Relaxed structures from a DFT study of cyclo[C(C)CCHCHCH] adsorbed on Al/Sc-terminated Al3Sc(111)

They can include metastable forms and reference structures, such as a clean host or a free molecule. Learned potentials proposed many of the starting structures, and made any amorphous part.

A slab (Al48C6H3Sc16), relaxed in rev-vdW-DF2 with the first 32 atoms held:
73
Lattice="11.5808 0 0 -5.7904 10.0292 0 0 0 25" pbc="T T F"
Sc 0 0 6
Al 2.895 0 6
Sc 5.79 0 6
Al 8.686 0 6
Al -1.448 2.507 6
Al 1.448 2.507 6
Al 4.343 2.507 6
Al 7.238 2.507 6
Sc -2.895 5.015 6
Al 0 5.015 6
Sc 2.895 5.015 6
Al 5.79 5.015 6
Al -4.343 7.522 6
Al -1.448 7.522 6
Al 1.448 7.522 6
Al 4.343 7.522 6
Al 1.448 0.836 8.364
Al 4.343 0.836 8.364
Al 7.238 0.836 8.364
Al 10.133 0.836 8.364
Sc 0 3.343 8.364
Al 2.895 3.343 8.364
Sc 5.79 3.343 8.364
Al 8.686 3.343 8.364
Al -1.448 5.85 8.364
Al 1.448 5.85 8.364
Al 4.343 5.85 8.364
Al 7.238 5.85 8.364
Sc -2.895 8.358 8.364
Al 0 8.358 8.364
Sc 2.895 8.358 8.364
Al 5.79 8.358 8.364
Al -0.024 1.677 10.695
Sc 2.888 1.679 10.746
Sc 0.001 6.673 10.749
Sc 5.796 6.684 10.727
Al 1.459 9.182 10.744
Al 5.785 1.713 10.769
Sc 8.689 1.67 10.757
Al -1.431 4.16 10.77
Al 1.404 4.177 10.762
Al 4.353 4.185 10.766
Al 7.198 4.157 10.769
Al -2.895 6.727 10.773
Al 2.907 6.715 10.763
Al -4.342 9.19 10.768
Al -1.475 9.174 10.757
Al 4.313 9.166 10.776
Sc 5.784 0.01 13.047
Sc 8.633 5.042 13.044
Al 1.586 2.474 13.088
Al 1.474 7.608 13.122
Sc -0.04 0.108 13.152
Al 4.423 2.533 13.204
Sc 2.844 5.021 13.155
Al -2.861 9.934 13.173
Al 2.84 9.976 13.178
Al 7.216 2.538 13.296
Al 10.051 2.59 13.28
Al 5.767 5.019 13.287
Al -0.138 5.106 13.306
Al -1.497 7.531 13.29
Al -4.355 7.552 13.279
Al 4.314 7.554 13.253
C 0.094 1.866 14.32
C 1.144 4.219 14.597
C 0.808 2.853 15.112
C 2.091 4.758 15.535
H 2.444 5.796 15.568
C 1.562 2.661 16.302
C 2.32 3.81 16.555
H 1.561 1.741 16.884
H 2.976 3.961 17.411

A slab (Al48C6H3Sc16), relaxed in rev-vdW-DF2 with the first 32 atoms held:
73
Lattice="11.5808 0 0 -5.7904 10.0292 0 0 0 25" pbc="T T F"
Sc 0 0 6
Al 2.895 0 6
Sc 5.79 0 6
Al 8.686 0 6
Al -1.448 2.507 6
Al 1.448 2.507 6
Al 4.343 2.507 6
Al 7.238 2.507 6
Sc -2.895 5.015 6
Al 0 5.015 6
Sc 2.895 5.015 6
Al 5.79 5.015 6
Al -4.343 7.522 6
Al -1.448 7.522 6
Al 1.448 7.522 6
Al 4.343 7.522 6
Al 1.448 0.836 8.364
Al 4.343 0.836 8.364
Al 7.238 0.836 8.364
Al 10.133 0.836 8.364
Sc 0 3.343 8.364
Al 2.895 3.343 8.364
Sc 5.79 3.343 8.364
Al 8.686 3.343 8.364
Al -1.448 5.85 8.364
Al 1.448 5.85 8.364
Al 4.343 5.85 8.364
Al 7.238 5.85 8.364
Sc -2.895 8.358 8.364
Al 0 8.358 8.364
Sc 2.895 8.358 8.364
Al 5.79 8.358 8.364
Sc 8.68 1.689 10.668
Al -1.426 4.169 10.742
Al 1.445 4.208 10.719
Al 4.347 4.171 10.748
Sc 0.011 6.681 10.688
Sc 5.754 6.663 10.728
Al -4.427 9.21 10.743
Al -1.374 9.192 10.652
Sc 2.903 1.662 10.843
Al 5.793 1.717 10.798
Al 7.197 4.165 10.751
Al -2.911 6.725 10.779
Al 2.886 6.779 10.758
Al 1.453 9.214 10.813
Al 4.33 9.213 10.848
Al 0.005 1.702 10.878
Al -2.84 9.478 12.83
Sc 8.67 4.974 13.031
Sc 2.906 5.139 13.015
Al 10.05 2.532 13.112
Sc 5.592 0.056 13.175
Al 7.235 2.492 13.201
Al 1.312 2.852 13.226
Al -0.021 5.074 13.195
Al 7.197 7.349 13.224
Al 1.449 7.603 13.244
Al 8.668 0.004 13.258
Al 4.359 2.671 13.326
Al 5.774 4.986 13.299
Al -1.37 7.351 13.279
Al 4.312 7.599 13.275
Sc 0.204 0.018 13.447
C 3.67 0.898 13.96
C 2.393 0.737 14.706
C 1.307 1.691 14.773
C -3.839 9.595 15.44
C 0.285 1.135 15.606
H -3.225 8.723 15.665
H -0.63 1.639 15.915
C -5.124 9.853 15.983
H 5.901 9.174 16.628

A slab (Al48C6H3Sc16), relaxed in rev-vdW-DF2 with the first 32 atoms held:
73
Lattice="11.5808 0 0 -5.7904 10.0292 0 0 0 25" pbc="T T F"
Sc 0 0 6
Al 2.895 0 6
Sc 5.79 0 6
Al 8.686 0 6
Al -1.448 2.507 6
Al 1.448 2.507 6
Al 4.343 2.507 6
Al 7.238 2.507 6
Sc -2.895 5.015 6
Al 0 5.015 6
Sc 2.895 5.015 6
Al 5.79 5.015 6
Al -4.343 7.522 6
Al -1.448 7.522 6
Al 1.448 7.522 6
Al 4.343 7.522 6
Al 1.448 0.836 8.364
Al 4.343 0.836 8.364
Al 7.238 0.836 8.364
Al 10.133 0.836 8.364
Sc 0 3.343 8.364
Al 2.895 3.343 8.364
Sc 5.79 3.343 8.364
Al 8.686 3.343 8.364
Al -1.448 5.85 8.364
Al 1.448 5.85 8.364
Al 4.343 5.85 8.364
Al 7.238 5.85 8.364
Sc -2.895 8.358 8.364
Al 0 8.358 8.364
Sc 2.895 8.358 8.364
Al 5.79 8.358 8.364
Al 0.017 1.673 10.734
Sc 2.912 1.675 10.719
Al 5.779 1.685 10.723
Al 4.367 4.172 10.747
Sc -0.005 6.703 10.743
Al 2.886 6.727 10.749
Sc 5.783 6.694 10.673
Al 1.455 9.187 10.738
Sc 8.679 1.667 10.768
Al -1.46 4.188 10.764
Al 1.409 4.169 10.779
Al 7.205 4.161 10.813
Al -2.91 6.707 10.797
Al -4.34 9.188 10.788
Al -1.506 9.168 10.764
Al 4.308 9.184 10.791
Sc 2.904 5.039 13.033
Sc -0.026 10.028 13.015
Al -1.224 2.694 13.146
Al 5.734 5.043 13.129
Sc 11.492 0.061 13.168
Al 1.548 2.547 13.229
Al 4.369 2.531 13.249
Sc 8.675 4.989 13.194
Al 4.349 7.478 13.194
Al -4.346 7.555 13.24
Al 7.1 2.509 13.293
Al 0.058 5.074 13.259
Al -1.49 7.56 13.28
Al 1.472 7.561 13.276
Al -2.909 10.008 13.262
Al 2.817 9.963 13.298
C 10.01 1.048 14.3
C 8.524 3.148 14.593
C 9.457 2.102 15.121
C 8.479 4.165 15.607
H 7.806 5.031 15.621
C 9.89 2.54 16.398
C 9.301 3.78 16.683
H -0.972 2.005 17.017
H -2.137 4.354 17.598

A slab (Al48C6H3Sc16), relaxed in rev-vdW-DF2 with the first 32 atoms held:
73
Lattice="11.5808 0 0 -5.7904 10.0292 0 0 0 25" pbc="T T F"
Sc 0 0 6
Al 2.895 0 6
Sc 5.79 0 6
Al 8.686 0 6
Al -1.448 2.507 6
Al 1.448 2.507 6
Al 4.343 2.507 6
Al 7.238 2.507 6
Sc -2.895 5.015 6
Al 0 5.015 6
Sc 2.895 5.015 6
Al 5.79 5.015 6
Al -4.343 7.522 6
Al -1.448 7.522 6
Al 1.448 7.522 6
Al 4.343 7.522 6
Al 1.448 0.836 8.364
Al 4.343 0.836 8.364
Al 7.238 0.836 8.364
Al 10.133 0.836 8.364
Sc 0 3.343 8.364
Al 2.895 3.343 8.364
Sc 5.79 3.343 8.364
Al 8.686 3.343 8.364
Al -1.448 5.85 8.364
Al 1.448 5.85 8.364
Al 4.343 5.85 8.364
Al 7.238 5.85 8.364
Sc -2.895 8.358 8.364
Al 0 8.358 8.364
Sc 2.895 8.358 8.364
Al 5.79 8.358 8.364
Sc 8.714 1.649 10.67
Sc 2.887 1.677 10.744
Al 1.4 4.17 10.747
Al 7.235 4.212 10.682
Sc 0.005 6.684 10.72
Al 4.335 9.166 10.749
Al 0.012 1.708 10.75
Al 5.758 1.696 10.79
Al -1.449 4.188 10.786
Al 4.355 4.179 10.785
Al -2.882 6.719 10.825
Sc 5.794 6.678 10.776
Al 2.888 6.755 10.765
Al -4.315 9.174 10.751
Al -1.436 9.184 10.826
Al 1.43 9.194 10.797
Al 7.413 2.459 12.818
Sc 2.771 5.107 13.021
Sc -5.785 10.024 13.038
Al -1.367 2.496 13.146
Al -2.944 9.949 13.113
Al 2.979 9.965 13.119
Al 1.334 2.594 13.234
Al -4.327 7.574 13.216
Al 3.994 2.656 13.323
Sc 8.505 4.944 13.255
Al -0.104 5.032 13.287
Al 5.616 5.002 13.318
Al -1.473 7.547 13.299
Al 4.304 7.534 13.32
Al 1.411 7.591 13.283
Sc 5.848 0.161 13.374
C 6.967 3.735 14.237
C 5.055 1.985 14.81
C 6.439 2.463 14.799
C 7.227 1.4 15.418
C 5.024 0.778 15.572
H 8.292 1.472 15.647
H 4.127 0.228 15.858
C 6.351 0.4 15.905
H 0.862 9.564 16.492

A slab (Al48C6H3Sc16), relaxed in rev-vdW-DF2 with the first 32 atoms held:
73
Lattice="11.5808 0 0 -5.7904 10.0292 0 0 0 25" pbc="T T F"
Sc 0 0 6
Al 2.895 0 6
Sc 5.79 0 6
Al 8.686 0 6
Al -1.448 2.507 6
Al 1.448 2.507 6
Al 4.343 2.507 6
Al 7.238 2.507 6
Sc -2.895 5.015 6
Al 0 5.015 6
Sc 2.895 5.015 6
Al 5.79 5.015 6
Al -4.343 7.522 6
Al -1.448 7.522 6
Al 1.448 7.522 6
Al 4.343 7.522 6
Al 1.448 0.836 8.364
Al 4.343 0.836 8.364
Al 7.238 0.836 8.364
Al 10.133 0.836 8.364
Sc 0 3.343 8.364
Al 2.895 3.343 8.364
Sc 5.79 3.343 8.364
Al 8.686 3.343 8.364
Al -1.448 5.85 8.364
Al 1.448 5.85 8.364
Al 4.343 5.85 8.364
Al 7.238 5.85 8.364
Sc -2.895 8.358 8.364
Al 0 8.358 8.364
Sc 2.895 8.358 8.364
Al 5.79 8.358 8.364
Al 0.038 1.607 10.652
Sc 2.905 1.664 10.688
Al 5.763 1.658 10.719
Al -1.504 4.242 10.744
Al 4.362 4.164 10.741
Sc 0.002 6.728 10.729
Sc 5.773 6.681 10.669
Al 1.456 9.193 10.748
Sc 8.698 1.668 10.84
Al 1.406 4.172 10.778
Al -2.918 6.686 10.849
Al 2.887 6.728 10.751
Al -4.357 9.177 10.814
Al -1.534 9.154 10.758
Al 4.305 9.167 10.799
Al 7.215 4.158 10.879
Al -0.943 2.732 12.829
Sc 2.924 5.047 13.031
Sc -0.102 9.955 13.013
Al 5.727 5.072 13.112
Sc 11.434 0.142 13.178
Al 6.873 2.447 13.225
Al 4.282 2.494 13.193
Al 0.13 5.133 13.224
Al 4.355 7.53 13.202
Al -2.964 9.986 13.244
Al 1.635 2.524 13.28
Al -1.529 7.507 13.276
Al 1.465 7.549 13.299
Al 7.226 7.533 13.259
Al 2.761 9.936 13.327
Sc 8.773 4.826 13.449
C 9.75 1.384 13.966
C 9.246 2.57 14.71
C 7.875 3.03 14.772
C -1.546 3.542 15.445
C 7.84 4.192 15.604
H -0.485 3.449 15.673
H 6.943 4.731 15.908
C -2.417 4.522 15.985
H -2.111 5.345 16.629
